Relaxed structures from a DFT study of the aqueous cleavage of the Si-N bond of SiF3-NHSiH3 (a cluster model of silicon nitride) by HF with H3O⁺; 3 further explicit waters, its parts already together

They can include metastable forms and fragments. Learned potentials proposed many of the starting structures.

The reactants' complex (4 F, 14 H, 1 N, 4 O and 2 Si atoms, charge +1, singlet), relaxed in B3LYP-D4 in a continuum of water:
25
pbc="F F F"
F -1.912 -1.213 -1.597
Si -1.967 -0.225 -0.348
F -3.5 0.04 -0.023
F -1.42 1.156 -0.937
N -1.153 -0.807 0.979
Si -1.563 -0.818 2.68
F 1.525 -1.684 0.101
O 1.128 0.978 -2.478
O 1.157 -1.725 -2.224
O 2.035 0.851 -0.031
O 0.735 2.297 1.606
H -0.217 -1.184 0.765
H -1.565 -2.208 3.194
H -0.568 -0.029 3.446
H -2.905 -0.213 2.818
H 1.879 -0.123 0.148
H 1.099 -0.762 -2.464
H 0.245 1.382 -2.531
H 1.664 1.416 -3.16
H 0.292 -2.114 -2.441
H 1.339 -1.757 -0.994
H 1.475 1.415 0.635
H 1.698 1.012 -0.973
H -0.19 2.423 1.339
H 0.689 1.892 2.489

The products' complex (4 F, 14 H, 1 N, 4 O and 2 Si atoms, charge +1, singlet), relaxed in B3LYP-D4 in a continuum of water:
25
pbc="F F F"
F 0.399 -0.682 1.438
Si 1.363 0.293 0.48
F 0.027 0.961 -0.291
F 2.784 -0.421 0.979
N -2.332 -0.457 0.361
Si -2.475 -1.023 2.107
F 1.439 1.511 1.611
O -0.954 -2.315 -1.289
O 1.305 -1.028 -0.875
O 2.395 1.283 -0.706
O 1.476 3.501 -1.628
H -3.212 -0.073 -0.007
H -1.987 0.079 2.951
H -3.92 -1.262 2.292
H -1.699 -2.266 2.219
H 3.325 1.408 -0.452
H -1.196 -2.372 -2.228
H -1.604 0.269 0.233
H -0.913 -3.234 -0.978
H 0.439 -1.52 -1.039
H -2.034 -1.227 -0.279
H 1.179 4.094 -0.919
H 2.035 2.173 -1.057
H 2.152 4.005 -2.109
H 2.008 -1.697 -0.816

An intermediate (4 F, 14 H, 1 N, 4 O and 2 Si atoms, charge +1, singlet), relaxed in B3LYP-D4 in a continuum of water:
25
pbc="F F F"
F 2.783 0.897 0.604
Si 1.272 0.347 1.035
F 0.752 0.23 -0.557
F 1.611 0.308 2.669
N 1.909 -1.489 0.919
Si 1.669 -2.391 -0.636
F 0.623 1.905 1.169
O -0.755 3.163 -0.754
O -0.402 -0.394 1.49
O -2.249 1.527 -1.831
O -2.237 -0.646 -0.39
H 2.912 -1.471 1.148
H 0.222 -2.471 -0.899
H 2.226 -3.744 -0.413
H 2.424 -1.692 -1.69
H -0.241 2.724 -0.037
H -1.264 3.871 -0.327
H 1.486 -2.023 1.689
H -1.59 2.246 -1.353
H -1.132 -0.449 0.801
H -0.787 -0.153 2.348
H -2.251 0.664 -1.296
H -1.901 1.325 -2.718
H -1.955 -1.419 -0.911
H -3.124 -0.867 -0.057

An intermediate (4 F, 14 H, 1 N, 4 O and 2 Si atoms, charge +1, singlet), relaxed in B3LYP-D4 in a continuum of water:
25
pbc="F F F"
F -1.684 1.682 0.783
Si -0.766 0.84 1.851
F -1.415 0.649 3.332
F -1.6 -0.599 1.346
N 0.762 0.139 1.386
Si 2.306 0.697 2.033
F -0.01 2.269 2.33
O -1.403 1.126 -1.966
O 0.999 0.285 -1.319
O 0.438 -2.237 -1.838
O -1.899 -1.291 -1.127
H 0.719 -0.881 1.303
H 2.283 0.858 3.506
H 2.696 1.974 1.397
H 3.297 -0.348 1.679
H -1.827 -1.104 -0.143
H -1.683 1.54 -2.799
H 0.155 0.719 -1.666
H -1.709 1.702 -1.24
H 0.924 0.299 -0.292
H 0.923 -0.689 -1.577
H 0.86 -2.902 -1.267
H 0.523 -2.571 -2.748
H -1.836 -0.379 -1.567
H -1.051 -1.776 -1.397

An intermediate (4 F, 14 H, 1 N, 4 O and 2 Si atoms, charge +1, singlet), relaxed in B3LYP-D4 in a continuum of water:
25
pbc="F F F"
F -1.288 2.139 -1.575
Si -1.898 0.762 -0.972
F -2.502 -0.369 -1.973
F -3.391 1.444 -0.759
N -0.175 -0.044 -1.21
Si 0.385 -0.448 -2.887
F -1.757 0.461 0.623
O 1.281 -0.452 2.054
O -0.72 0.534 3.301
O 1.921 1.364 0.298
O 0.204 -2.331 0.603
H -0.141 -0.913 -0.644
H -0.161 -1.778 -3.214
H 1.862 -0.463 -2.854
H -0.121 0.596 -3.797
H 0.532 0.565 -0.754
H 1.582 0.256 1.391
H 0.893 -1.223 1.516
H 0.504 -0.043 2.595
H -0.529 1.359 3.777
H -1.32 0.785 2.577
H 2.829 1.338 -0.046
H 1.785 2.274 0.608
H -0.562 -2.758 1.019
H 0.788 -3.055 0.325

An intermediate (4 F, 14 H, 1 N, 4 O and 2 Si atoms, charge +1, singlet), relaxed in B3LYP-D4 in a continuum of water:
25
pbc="F F F"
F -1.134 -1.678 -0.207
Si -1.752 -0.317 0.567
F -3.344 -0.774 0.271
F -1.728 -1.066 2.069
N -1.761 0.571 -1.201
Si -1.937 2.368 -1.267
F -2.244 1.159 1.241
O 3.211 -1.641 0.065
O 1.493 -1.36 2.013
O 1.683 0.167 -1.046
O -0.014 0.229 0.782
H -2.529 0.136 -1.728
H -1.754 2.759 -2.684
H -0.875 2.966 -0.439
H -3.296 2.716 -0.818
H 2.364 -0.502 -0.707
H 0.801 -0.709 1.55
H 3.246 -2.501 -0.389
H 4.133 -1.409 0.272
H 2.201 -1.571 1.317
H 1.039 -2.191 2.247
H 2.129 1.028 -1.157
H 0.941 0.256 -0.29
H -0.919 0.287 -1.715
H 0.046 1.077 1.253
